Relaxed surfaces of In5As3S3 (Pmm2)

Miller indices refer to the conventional cell with roughly a = 4.3 Å, b = 12.7 Å, c = 6.1 Å. A slab's termination, or an adsorbate's site, needn't be the most stable one. Unless it was free, the lattice is the bulk crystal's, which may come from another functional.

A (100) slab (9 As, 15 In and 9 S atoms), relaxed in r2SCAN+rVV10 with the first 11 atoms held:
33
Lattice="5.9326 0 0 0 12.4514 0 0 0 24.7565" pbc="T T F"
As 4.362 0 11.337
In 2.928 2.201 11.337
S 4.278 4.309 11.337
S 4.278 8.143 11.337
In 2.928 10.25 11.337
In 5.925 0 13.42
As 1.375 2.215 13.42
In 5.762 4.339 13.42
S 1.312 6.226 13.42
In 5.762 8.113 13.42
As 1.375 10.236 13.42
As 4.664 0 6.77
S 4.293 4.272 7.283
S 4.293 8.179 7.283
In 3.38 2.082 7.591
In 3.38 10.37 7.591
In 5.896 0 9.14
As 1.368 2.197 9.239
In 5.779 4.386 9.197
In 5.779 8.065 9.197
As 1.368 10.254 9.239
S 1.349 6.226 9.512
S 4.239 4.325 15.478
S 4.239 8.127 15.478
As 4.355 0 15.559
In 2.853 2.177 15.586
In 2.853 10.274 15.586
In 0.148 4.181 17.122
In 0.148 8.271 17.122
In 0.385 0 17.241
As 1.608 2.21 17.94
As 1.608 10.242 17.94
S 0.801 6.226 18.205

A (110) slab (18 As, 30 In and 18 S atoms), relaxed in r2SCAN+rVV10 with the first 24 atoms held:
66
Lattice="11.8652 0 0 0 13.13 0 0 0 26.1937" pbc="T T F"
In 5.925 11.808 11.121
In 11.857 11.808 11.121
S 4.278 7.061 11.73
S 10.21 7.061 11.73
As 1.375 0.779 11.824
As 7.308 0.779 11.824
In 2.928 9.06 12.398
In 8.86 9.06 12.398
In 5.762 2.792 12.498
In 11.694 2.792 12.498
S 1.312 4.582 13.097
S 7.245 4.582 13.097
As 4.362 11.147 13.097
As 10.295 11.147 13.097
In 5.762 6.371 13.696
In 11.694 6.371 13.696
In 2.928 0.104 13.795
In 8.86 0.104 13.795
As 1.375 8.385 14.37
As 7.308 8.385 14.37
S 4.278 2.103 14.464
S 10.21 2.103 14.464
In 5.925 10.486 15.072
In 11.857 10.486 15.072
As 1.757 2.182 7.599
S 4.372 8.89 7.727
S 10.376 8.345 7.832
In 0.969 12.817 7.779
As 6.487 1.395 7.94
In 2.918 10.72 8.313
S 6.789 5.884 8.587
In 9.251 10.178 8.828
As 10.409 12.509 8.938
In 0.241 3.732 8.991
In 5.882 3.734 9.011
As 4.826 12.946 8.996
S 1.33 5.851 9.121
In 8.648 1.278 9.645
In 5.506 7.729 9.588
In 11.744 7.69 9.766
In 3.014 1.514 9.868
As 7.257 9.653 10.383
As 1.466 9.771 10.373
S 10.145 3.265 10.462
S 4.114 3.601 10.773
S 10.046 5.563 15.42
S 4.213 5.898 15.732
As 7.398 12.522 15.821
As 1.324 12.641 15.81
In 8.946 7.649 16.326
In 5.811 1.474 16.428
In 2.715 7.885 16.549
In 11.439 1.434 16.606
S 7.262 3.312 17.073
In 6.173 5.431 17.203
In 11.815 5.43 17.183
As 10.759 9.347 17.198
As 4.476 9.785 17.256
In 3.318 12.115 17.366
S 0.856 3.279 17.607
In 8.85 11.574 17.881
As 0.554 7.768 18.254
S 4.443 0.818 18.362
In 6.902 9.477 18.415
S 10.305 0.273 18.467
As 7.689 6.981 18.595

A (010) slab (3 As, 5 In and 3 S atoms), relaxed in r2SCAN+rVV10 with the first 3 atoms held:
11
Lattice="4.1666 0 0 0 5.9326 0 0 0 24.5905" pbc="T T F"
S 2.083 4.278 11.479
In 0 5.762 11.509
S 0 1.312 13.396
As 2.083 4.159 6.894
In 0 5.511 7.602
In 2.083 2.998 9.283
As 0 1.425 9.407
S 2.083 4.293 15.054
In 0 5.755 15.31
In 2.083 2.399 16.601
As 0 1.201 17.555

A (121) slab (12 As, 20 In and 12 S atoms), relaxed in r2SCAN+rVV10 with the first 17 atoms held:
44
Lattice="7.2496 0 0 -2.4602 14.1965 0 0 0 26.0849" pbc="T T F"
As 5.915 4.839 10.88
In 3.528 13.915 11.037
In 4.65 7.128 11.121
As 1.06 13.512 11.742
S 2.238 6.693 11.854
In 2.388 1.64 12.109
As -0.088 1.252 12.817
S -1.387 8.374 12.775
In 4.65 10.438 12.934
In 5.988 3.579 13.151
S 2.238 10.055 13.695
As 3.52 3.201 13.871
In 1.133 12.277 14.027
In 2.255 5.49 14.111
As -1.335 11.874 14.733
S -0.157 5.055 14.844
In 7.243 0.002 15.1
As 1.241 6.148 7.663
In 3.906 5.792 7.897
S -0.215 13.324 7.857
As 5.712 0.801 8.539
In 0.998 1.049 8.582
In 0.184 8.229 8.748
S 4.878 8.051 8.777
In 4.907 3.252 9
As 2.391 2.881 9.821
S 1.197 10.086 9.809
In -0.236 12.05 9.926
In 1.137 5.156 10.097
S 4.617 11.668 10.734
As 2.324 13.811 15.791
S 2.845 6.839 16.102
In 2.186 9.277 16.069
In 3.633 1.922 16.168
S -0.25 8.843 16.68
In 0.435 6.47 16.975
As 1.347 0.953 17.143
In -1.743 11.107 17.205
In -0.2 3.005 17.852
S 4.681 3.217 17.936
In 1.69 12.404 17.869
As 3.213 10.302 18.25
As -0.694 13.201 18.687
S 0.767 4.984 18.831

A (132) slab (15 As, 25 In and 15 S atoms), relaxed in r2SCAN+rVV10 with the first 11 atoms held:
55
Lattice="10.2293 0 0 -0.0464 14.408 0 0 0 22.9442" pbc="T T F"
In 10.084 10.729 11.347
S 0.714 8.49 11.441
S 7.526 10.755 11.361
As 4.145 13.146 11.415
As 0.786 1.252 11.5
S 4.132 6.226 11.52
In 6.69 6.251 11.536
In 6.743 13.13 11.471
In 3.39 1.219 11.556
In 10.184 3.742 11.598
As 7.586 3.782 11.556
S 7.692 10.896 6.73
As 0.674 1.066 6.947
As 7.549 3.615 6.98
As 4.069 6.088 7.094
S 0.697 8.571 7.411
S 3.997 13.211 7.362
In 6.473 12.565 7.603
In 10.013 3.393 7.748
In 3.077 1.053 7.809
In 6.554 5.879 7.781
In 3.029 8.3 7.995
S 4.388 9.844 9.217
S 0.613 11.955 9.25
In 6.92 2.506 9.315
As 7.512 14.352 9.293
In 10.128 14.381 9.275
In 3.375 5.03 9.384
S 7.454 7.49 9.444
In 10.008 7.528 9.402
In 3.102 11.867 9.353
As 4.294 2.564 9.49
As 0.761 5.048 9.495
S 4.173 9.643 13.189
S 7.569 7.286 13.514
In 6.744 9.543 13.5
As 0.764 11.953 13.476
As 7.605 0.012 13.631
In 3.375 4.942 13.572
S 0.823 4.971 13.627
In 10.22 0.02 13.714
As 4.236 2.482 13.722
In 6.848 2.544 13.749
In 3.382 11.998 13.652
In 3.031 8.293 14.892
In 10.098 3.287 15.211
In 9.886 10.4 15.216
In 6.525 12.767 15.332
In 3.163 0.815 15.398
S 4.056 6.229 15.503
S 7.788 3.768 15.634
As 7.405 10.409 15.926
As 0.686 1.028 16.096
As 4.035 12.889 16.057
S 1.139 8.809 16.249

A (100) slab (18 As, 30 In and 18 S atoms), relaxed in r2SCAN+rVV10 with the first 32 atoms held:
66
Lattice="11.8652 0 0 0 12.4514 0 0 0 26.8398" pbc="T T F"
As 4.362 0 11.337
As 10.295 0 11.337
In 2.928 2.201 11.337
In 8.86 2.201 11.337
S 4.278 4.309 11.337
S 10.21 4.309 11.337
S 4.278 8.143 11.337
S 10.21 8.143 11.337
In 2.928 10.25 11.337
In 8.86 10.25 11.337
In 5.925 0 13.42
In 11.857 0 13.42
As 1.375 2.215 13.42
As 7.308 2.215 13.42
In 5.762 4.339 13.42
In 11.694 4.339 13.42
S 1.312 6.226 13.42
S 7.245 6.226 13.42
In 5.762 8.113 13.42
In 11.694 8.113 13.42
As 1.375 10.236 13.42
As 7.308 10.236 13.42
As 4.362 0 15.503
As 10.295 0 15.503
In 2.928 2.201 15.503
In 8.86 2.201 15.503
S 4.278 4.309 15.503
S 10.21 4.309 15.503
S 4.278 8.143 15.503
S 10.21 8.143 15.503
In 2.928 10.25 15.503
In 8.86 10.25 15.503
As 10.907 0 6.839
In 9.688 2.112 7.539
S 10.236 4.394 7.531
S 10.236 8.057 7.531
In 9.688 10.34 7.539
S 6.83 6.226 8.515
As 1.719 2.199 9.039
As 7.425 2.175 9.023
As 1.719 10.253 9.039
As 7.425 10.276 9.023
In 0.304 0 9.312
In 0.087 4.235 9.342
In 0.087 8.217 9.342
In 6.193 0 9.607
S 1.44 6.226 9.584
In 6.062 4.288 9.661
In 6.062 8.164 9.661
In 0.26 0 17.233
In 0.129 4.288 17.179
In 0.129 8.164 17.179
S 7.373 6.226 17.256
In 6.237 0 17.528
In 6.019 4.235 17.498
In 6.019 8.217 17.498
As 1.492 2.175 17.817
As 7.651 2.199 17.801
As 1.492 10.276 17.817
As 7.651 10.253 17.801
S 0.898 6.226 18.325
In 3.755 2.112 19.301
S 4.304 4.394 19.309
S 4.304 8.057 19.309
In 3.755 10.34 19.301
As 4.974 0 20.001
